Relaxed structures: I41/amd TaBO4(100) on I-42d ZnSnP2(101)

2 cells of TaBO4(100) on 2 of ZnSnP2(101), with [001] along [010]; the film is strained by +2.6% and +1.7% in the plane and −0.8% along its normal. The learned potential PET-MAD placed the film on the substrate, for up to three pairs of terminations. DFT then relaxed up to 6 Å on each side of the interface, with the rest of the substrate held and the rest of the film rigid, and the same atoms of each slab alone.

The interface (24 B, 96 O, 40 P, 20 Sn, 24 Ta and 20 Zn atoms), relaxed in r2SCAN+rVV10:
224
Lattice="5.6306 0 0 0 12.6116 0 0 0 57.6" pbc="T T F"
P 3.436 7.502 7.256
P 4.135 11.939 8.004
P 1.857 6.051 8.118
Zn 2.985 9.81 8.066
Zn 0.897 3.569 8.226
Sn 2.649 1.422 8.697
Sn 5.453 7.52 8.903
P 4.492 3.18 9.481
P 1.253 9.507 9.567
Sn 5.478 11.521 10.1
Sn 2.96 5.093 10.242
P 1.448 0.72 10.874
P 4.223 7.065 11.032
Zn 0.043 2.511 11.445
Zn 2.73 8.911 11.398
P 1.301 4.44 12.047
P 4.07 10.764 12.066
Zn 2.815 0.032 12.699
Zn 0 6.338 12.699
P 4.223 1.867 13.218
P 1.408 8.173 13.218
Sn 2.815 3.813 13.958
Sn 0 10.119 13.958
P 4.346 5.704 14.588
P 1.531 12.01 14.588
Sn 0 1.289 15.218
Sn 2.815 7.595 15.218
P 1.408 3.234 15.958
P 4.223 9.54 15.958
Zn 0 5.07 16.477
Zn 2.815 11.376 16.477
P 4.1 0.655 17.107
P 1.285 6.961 17.107
Zn 2.815 2.546 17.737
Zn 0 8.851 17.737
P 4.223 4.381 18.256
P 1.408 10.687 18.256
Sn 0 0.021 18.997
Sn 2.815 6.327 18.997
P 1.531 1.912 19.626
P 4.346 8.218 19.626
Sn 0 3.803 20.256
Sn 2.815 10.108 20.256
P 1.408 5.748 20.996
P 4.223 12.054 20.996
Zn 2.815 1.278 21.516
Zn 0 7.584 21.516
P 4.1 3.169 22.145
P 1.285 9.475 22.145
Zn 2.815 5.059 22.775
Zn 0 11.365 22.775
P 1.408 0.589 23.295
P 4.223 6.895 23.295
Sn 0 2.535 24.035
Sn 2.815 8.841 24.035
P 1.531 4.426 24.665
P 4.346 10.732 24.665
Sn 2.815 0.011 25.294
Sn 0 6.316 25.294
P 4.223 1.956 26.034
P 1.408 8.262 26.034
Zn 2.91 3.825 26.465
Zn 5.531 10.043 26.654
P 4.096 5.76 27.148
P 1.214 11.933 27.192
Zn 5.581 1.225 27.836
Zn 2.874 7.685 27.83
P 1.459 3.063 28.106
P 4.255 9.392 28.641
Sn 0.249 5.108 28.759
Sn 2.569 11.277 29.217
P 4.019 0.703 29.649
P 1.735 6.909 29.742
Sn 2.616 2.687 30.292
P 4.581 4.305 30.701
Sn 0.019 8.585 30.804
P 0.87 10.953 31.182
Zn 3.211 6.214 31.485
Zn 4.452 12.2 31.57
P 0.541 3.269 31.791
O 3.561 7.752 32.741
O 3.237 11.118 32.743
O 3.686 1.632 32.808
O 2.99 4.779 32.882
O 1.643 0.522 33.723
O 5.054 5.837 33.783
O 1.55 6.791 33.779
B 2.598 7.871 33.807
O 1.654 9.014 33.78
O 5.098 9.929 33.836
Ta 1.392 11.057 33.795
O 5.141 12.176 33.765
B 2.68 1.59 33.863
Ta 5.423 1.664 33.92
Ta 1.242 4.725 33.949
B 4.011 4.772 33.939
Ta 5.374 7.908 33.871
B 4.128 11.045 33.861
O 1.708 2.724 34.059
O 4.962 3.638 34.107
O 3.635 1.494 35.021
O 3.594 7.897 34.964
O 3.115 11.06 34.962
O 3.051 4.851 35.062
O 0.231 7.901 35.841
O 0.846 11.069 35.829
O 0.241 1.573 35.871
O 0.805 4.773 35.888
O 4.473 9.929 36.941
B 5.461 11.055 36.937
O 2.225 0.472 36.98
B 1.253 1.595 36.971
Ta 4.051 1.59 36.973
O 2.224 2.716 36.965
O 4.459 3.629 36.978
Ta 2.631 4.753 36.991
B 5.426 4.751 36.982
O 4.462 5.878 36.99
O 2.219 6.795 36.971
B 1.242 7.907 36.961
Ta 4.04 7.905 36.96
O 2.221 9.03 36.953
Ta 2.644 11.059 36.959
O 4.47 12.167 36.96
O 0.242 1.597 38.065
O 0.814 4.751 38.065
O 0.242 7.903 38.065
O 0.814 11.056 38.065
O 3.63 1.598 38.939
O 3.057 4.75 38.939
O 3.63 7.904 38.939
O 3.057 11.055 38.939
O 1.643 0.483 40.041
B 2.625 1.597 40.041
Ta 5.457 1.598 40.041
O 1.642 2.712 40.042
O 5.044 3.636 40.043
Ta 1.23 4.75 40.041
B 4.061 4.75 40.041
O 5.044 5.866 40.041
O 1.643 6.788 40.041
B 2.625 7.903 40.041
Ta 5.457 7.904 40.041
O 1.642 9.018 40.042
O 5.044 9.941 40.043
Ta 1.23 11.056 40.041
B 4.061 11.056 40.041
O 5.044 12.171 40.041
O 3.63 1.598 41.142
O 3.057 4.75 41.142
O 3.63 7.904 41.142
O 3.057 11.056 41.142
O 0.242 1.597 42.017
O 0.814 4.751 42.017
O 0.242 7.902 42.017
O 0.814 11.057 42.017
O 2.228 0.483 43.12
B 1.246 1.598 43.118
Ta 4.045 1.597 43.118
O 2.229 2.713 43.119
O 4.458 3.635 43.119
Ta 2.642 4.751 43.118
B 5.441 4.75 43.118
O 4.458 5.865 43.12
O 2.228 6.788 43.12
B 1.246 7.903 43.118
Ta 4.045 7.903 43.118
O 2.229 9.018 43.119
O 4.458 9.941 43.119
Ta 2.642 11.056 43.118
B 5.441 11.056 43.118
O 4.458 12.171 43.12
O 0.242 1.597 44.219
O 0.814 4.751 44.22
O 0.242 7.903 44.219
O 0.814 11.056 44.22
O 3.63 1.598 45.094
O 3.057 4.75 45.094
O 3.63 7.904 45.094
O 3.057 11.055 45.094
O 1.659 0.476 46.185
B 2.628 1.597 46.19
Ta 5.466 1.597 46.193
O 1.658 2.718 46.186
O 5.028 3.629 46.185
B 4.059 4.75 46.191
Ta 1.222 4.751 46.193
O 5.029 5.871 46.185
O 1.659 6.782 46.185
B 2.628 7.903 46.19
Ta 5.466 7.903 46.193
O 1.658 9.024 46.186
O 5.028 9.935 46.185
Ta 1.222 11.056 46.193
B 4.059 11.056 46.191
O 5.029 12.177 46.185
O 3.649 1.599 47.306
O 3.038 4.749 47.304
O 3.649 7.904 47.306
O 3.038 11.055 47.304
O 0.291 1.596 48.135
O 0.768 4.749 48.136
O 0.291 7.902 48.135
O 0.768 11.055 48.136
Ta 4.156 1.597 49.243
Ta 2.534 4.748 49.242
Ta 4.156 7.903 49.243
Ta 2.534 11.054 49.242
O 2.266 0.497 49.42
B 1.235 1.595 49.412
O 2.264 2.696 49.421
O 4.425 3.649 49.417
B 5.457 4.748 49.412
O 4.423 5.848 49.419
O 2.266 6.803 49.42
B 1.235 7.901 49.412
O 2.264 9.001 49.421
O 4.425 9.955 49.417
B 5.457 11.054 49.412
O 4.423 12.154 49.419
O 0.137 1.595 50.341
O 0.922 4.75 50.343
O 0.137 7.901 50.341
O 0.922 11.056 50.343

The strained slab of I41/amd TaBO4(100) alone (24 B, 96 O and 24 Ta atoms), relaxed in r2SCAN+rVV10:
144
Lattice="5.6306 0 0 0 12.6116 0 0 0 30.72" pbc="T T F"
O 3.823 1.591 6.631
O 3.009 4.726 6.638
O 3.823 7.861 6.631
O 3.133 11.032 6.564
B 4.394 11.032 7.086
O 5.252 9.935 7.329
O 5.253 12.129 7.327
O 1.719 0.478 7.553
B 2.728 1.575 7.575
O 1.666 2.669 7.551
O 5.152 3.632 7.555
B 4.097 4.726 7.573
O 5.152 5.821 7.554
O 1.666 6.784 7.55
B 2.728 7.878 7.574
O 1.719 8.974 7.553
Ta 5.437 1.59 7.721
Ta 1.388 4.726 7.732
Ta 5.437 7.862 7.721
Ta 1.529 11.032 7.744
O 3.645 1.57 8.818
O 3.161 4.727 8.831
O 3.645 7.883 8.818
O 3.025 11.033 8.937
O 0.76 11.033 9.642
O 0.245 1.561 9.659
O 0.883 4.727 9.663
O 0.244 7.892 9.659
O 2.215 0.463 10.789
B 1.262 1.577 10.79
Ta 4.053 1.556 10.785
O 2.235 2.699 10.778
O 4.498 3.603 10.779
Ta 2.679 4.727 10.786
B 5.462 4.727 10.788
O 4.497 5.851 10.779
O 2.235 6.755 10.778
B 1.262 7.877 10.79
Ta 4.053 7.898 10.785
O 2.215 8.991 10.789
O 4.463 9.903 10.803
Ta 2.593 11.033 10.797
B 5.418 11.033 10.768
O 4.463 12.162 10.803
O 0.249 1.574 11.88
O 0.822 4.727 11.88
O 0.249 7.88 11.88
O 0.822 11.033 11.88
O 3.637 1.575 12.754
O 3.064 4.726 12.754
O 3.637 7.881 12.754
O 3.064 11.032 12.754
O 1.65 0.459 13.856
B 2.633 1.574 13.856
Ta 5.465 1.575 13.856
O 1.65 2.689 13.857
O 5.051 3.612 13.857
Ta 1.237 4.727 13.856
B 4.069 4.727 13.856
O 5.052 5.842 13.856
O 1.65 6.765 13.856
B 2.633 7.88 13.856
Ta 5.465 7.88 13.856
O 1.65 8.994 13.857
O 5.051 9.918 13.857
Ta 1.237 11.033 13.856
B 4.069 11.033 13.856
O 5.052 12.148 13.856
O 3.637 1.575 14.957
O 3.065 4.727 14.957
O 3.637 7.88 14.957
O 3.065 11.033 14.957
O 0.249 1.573 15.832
O 0.822 4.728 15.832
O 0.249 7.879 15.832
O 0.822 11.034 15.832
O 2.236 0.46 16.935
B 1.253 1.574 16.933
Ta 4.053 1.574 16.933
O 2.236 2.689 16.934
O 4.466 3.612 16.933
Ta 2.649 4.727 16.933
B 5.448 4.727 16.933
O 4.465 5.841 16.935
O 2.236 6.765 16.935
B 1.253 7.88 16.933
Ta 4.053 7.88 16.933
O 2.236 8.995 16.934
O 4.466 9.918 16.933
Ta 2.649 11.033 16.933
B 5.448 11.033 16.933
O 4.465 12.147 16.935
O 0.249 1.574 18.034
O 0.822 4.727 18.035
O 0.249 7.88 18.034
O 0.822 11.033 18.035
O 3.637 1.575 18.909
O 3.064 4.726 18.909
O 3.637 7.881 18.909
O 3.064 11.032 18.909
O 1.666 0.453 20
B 2.636 1.574 20.005
Ta 5.473 1.574 20.008
O 1.666 2.695 20.001
O 5.036 3.606 20
Ta 1.23 4.727 20.008
B 4.066 4.727 20.006
O 5.036 5.848 20
O 1.666 6.759 20
B 2.636 7.879 20.005
Ta 5.473 7.88 20.008
O 1.666 9 20.001
O 5.036 9.912 20
Ta 1.23 11.033 20.008
B 4.066 11.032 20.006
O 5.036 12.154 20
O 3.657 1.575 21.121
O 3.046 4.726 21.119
O 3.657 7.881 21.121
O 3.046 11.031 21.119
O 0.299 1.573 21.95
O 0.299 7.878 21.95
O 0.776 4.726 21.951
O 0.776 11.032 21.951
Ta 4.164 1.574 23.058
Ta 2.541 4.725 23.057
Ta 4.164 7.88 23.058
Ta 2.541 11.031 23.057
O 2.273 0.474 23.235
B 1.242 1.572 23.227
O 2.272 2.672 23.236
O 4.433 3.626 23.232
B 5.464 4.725 23.227
O 4.431 5.825 23.234
O 2.273 6.78 23.235
B 1.242 7.878 23.227
O 2.272 8.978 23.236
O 4.433 9.932 23.232
B 5.464 11.031 23.227
O 4.431 12.13 23.234
O 0.145 1.572 24.156
O 0.93 4.727 24.158
O 0.145 7.878 24.156
O 0.93 11.033 24.158

The interface (24 B, 96 O, 40 P, 20 Sn, 24 Ta and 20 Zn atoms), relaxed in r2SCAN+rVV10:
224
Lattice="5.6306 0 0 0 12.6116 0 0 0 57.6" pbc="T T F"
P 1.626 2.097 6.711
Zn 0.043 0.63 7.189
Zn 0.43 3.7 7.917
P 1.545 5.768 7.966
P 4.13 11.84 8.018
Sn 2.813 1.265 8.761
Sn 0.311 7.521 9.193
P 1.612 9.582 9.229
P 4.363 3.159 9.432
Sn 2.852 5.058 10.022
Sn 5.618 11.353 10.019
P 1.412 0.689 10.79
P 4.161 7.052 10.831
Zn 0.03 2.533 11.316
Zn 2.757 8.938 11.261
P 1.298 4.45 11.928
P 4.097 10.756 11.939
Zn 2.815 0.032 12.564
Zn 0 6.338 12.564
P 4.223 1.867 13.084
P 1.408 8.173 13.084
Sn 2.815 3.813 13.823
Sn 0 10.119 13.823
P 4.346 5.704 14.453
P 1.531 12.01 14.453
Sn 0 1.289 15.083
Sn 2.815 7.595 15.083
P 1.408 3.234 15.823
P 4.223 9.54 15.823
Zn 0 5.07 16.343
Zn 2.815 11.376 16.343
P 4.1 0.655 16.972
P 1.285 6.961 16.972
Zn 2.815 2.546 17.602
Zn 0 8.851 17.602
P 4.223 4.381 18.122
P 1.408 10.687 18.122
Sn 0 0.021 18.862
Sn 2.815 6.327 18.862
P 1.531 1.912 19.491
P 4.346 8.218 19.491
Sn 0 3.803 20.121
Sn 2.815 10.108 20.121
P 1.408 5.748 20.861
P 4.223 12.054 20.861
Zn 2.815 1.278 21.381
Zn 0 7.584 21.381
P 4.1 3.169 22.011
P 1.285 9.475 22.011
Zn 2.815 5.059 22.64
Zn 0 11.365 22.64
P 1.408 0.589 23.16
P 4.223 6.895 23.16
Sn 0 2.535 23.9
Sn 2.815 8.841 23.9
P 1.531 4.426 24.53
P 4.346 10.732 24.53
Sn 2.815 0.011 25.16
Sn 0 6.316 25.16
P 4.223 1.956 25.899
P 1.408 8.262 25.899
Zn 2.823 3.793 26.416
Zn 0.016 10.114 26.397
P 1.279 12.016 27.033
P 4.138 5.657 27.081
Zn 2.825 7.53 27.651
Zn 5.573 1.234 27.751
P 4.175 9.406 28.08
P 1.357 3.109 28.212
Sn 2.845 11.402 28.905
Sn 0.029 5.091 29.033
P 1.619 6.934 29.604
P 4.437 0.565 29.806
Sn 3.093 2.611 29.911
Sn 0.078 8.899 29.978
P 1.18 10.986 30.698
P 4.373 4.389 31.107
Zn 3.023 6.346 31.424
P 4.387 8.276 31.959
Zn 2.539 9.693 31.976
O 1.552 2.193 33.343
O 2.294 5.418 33.309
O 1.667 8.528 33.379
O 2.372 11.567 33.378
O 0.211 0.117 34.269
O 3.684 1.088 34.27
B 2.633 2.184 34.301
O 3.659 3.292 34.297
O 0.203 4.246 34.307
B 1.23 5.36 34.307
O 0.184 6.441 34.307
O 0.196 10.535 34.295
B 1.25 11.632 34.324
Ta 5.546 2.196 34.433
Ta 5.466 8.484 34.386
Ta 3.981 5.34 34.452
O 3.616 7.36 34.514
B 2.615 8.477 34.477
O 3.636 9.604 34.527
Ta 4.003 11.639 34.498
O 1.685 2.168 35.543
O 2.165 5.302 35.523
O 1.617 8.464 35.574
O 2.151 11.681 35.561
O 5.052 2.172 36.381
O 4.418 5.304 36.39
O 5.02 8.475 36.406
O 4.428 11.669 36.407
O 0.783 0.151 37.53
O 3.04 1.055 37.506
Ta 1.221 2.175 37.504
B 4.01 2.175 37.505
O 3.04 3.297 37.5
O 0.783 4.2 37.508
Ta 2.598 5.333 37.497
B 5.44 5.319 37.512
O 0.775 6.437 37.501
O 3.024 7.353 37.506
Ta 1.185 8.478 37.506
B 4.004 8.479 37.49
O 3.025 9.607 37.499
O 0.774 10.522 37.51
Ta 2.597 11.629 37.51
B 5.448 11.645 37.53
O 5.005 2.174 38.603
O 4.433 5.326 38.602
O 5.005 8.48 38.603
O 4.433 11.632 38.602
O 1.617 2.173 39.477
O 2.19 5.327 39.477
O 1.617 8.479 39.477
O 2.19 11.633 39.477
O 0.203 0.135 40.58
O 3.604 1.059 40.58
B 2.621 2.174 40.578
Ta 5.421 2.174 40.579
O 3.605 3.289 40.579
O 0.203 4.212 40.579
B 1.185 5.327 40.578
Ta 4.017 5.327 40.579
O 0.203 6.441 40.58
O 3.604 7.365 40.58
B 2.621 8.48 40.578
Ta 5.421 8.48 40.579
O 3.605 9.595 40.579
O 0.203 10.518 40.579
B 1.185 11.632 40.578
Ta 4.017 11.633 40.579
O 1.617 2.174 41.68
O 2.19 5.327 41.68
O 1.617 8.479 41.68
O 2.19 11.633 41.68
O 5.005 2.174 42.554
O 4.433 5.326 42.554
O 5.005 8.48 42.554
O 4.433 11.632 42.554
O 0.789 0.136 43.656
O 3.018 1.059 43.656
Ta 1.202 2.174 43.656
B 4.001 2.174 43.656
O 3.018 3.288 43.657
O 0.789 4.212 43.657
Ta 2.605 5.327 43.656
B 5.437 5.327 43.656
O 0.789 6.442 43.656
O 3.018 7.365 43.656
Ta 1.202 8.48 43.656
B 4.001 8.479 43.656
O 3.018 9.594 43.657
O 0.789 10.518 43.657
Ta 2.605 11.633 43.656
B 5.437 11.633 43.656
O 5.005 2.174 44.757
O 4.433 5.326 44.757
O 5.005 8.48 44.757
O 4.433 11.632 44.757
O 1.617 2.173 45.632
O 2.19 5.327 45.632
O 1.617 8.479 45.632
O 2.19 11.633 45.632
O 0.219 0.141 46.723
O 3.588 1.053 46.723
B 2.619 2.173 46.728
Ta 5.413 2.174 46.73
O 3.589 3.295 46.723
O 0.219 4.206 46.723
B 1.189 5.326 46.728
Ta 4.026 5.327 46.731
O 0.219 6.447 46.723
O 3.588 7.359 46.723
B 2.619 8.479 46.728
Ta 5.413 8.48 46.73
O 3.589 9.601 46.723
O 0.219 10.511 46.723
B 1.189 11.632 46.728
Ta 4.026 11.633 46.731
O 1.599 2.172 47.842
O 2.209 5.328 47.843
O 1.599 8.478 47.842
O 2.209 11.634 47.843
O 4.959 2.173 48.674
O 4.482 5.325 48.672
O 4.959 8.479 48.674
O 4.482 11.631 48.672
Ta 1.094 2.172 49.78
Ta 2.716 5.326 49.78
Ta 1.094 8.478 49.78
Ta 2.716 11.632 49.78
B 4.017 2.172 49.95
B 5.425 5.324 49.95
B 4.017 8.478 49.95
B 5.425 11.63 49.95
O 0.825 0.119 49.959
O 2.985 1.073 49.955
O 2.984 3.271 49.956
O 0.826 4.226 49.958
O 0.825 6.425 49.959
O 2.985 7.379 49.955
O 2.984 9.577 49.956
O 0.826 10.532 49.958
O 5.113 2.174 50.881
O 4.328 5.325 50.879
O 5.113 8.479 50.881
O 4.328 11.631 50.879
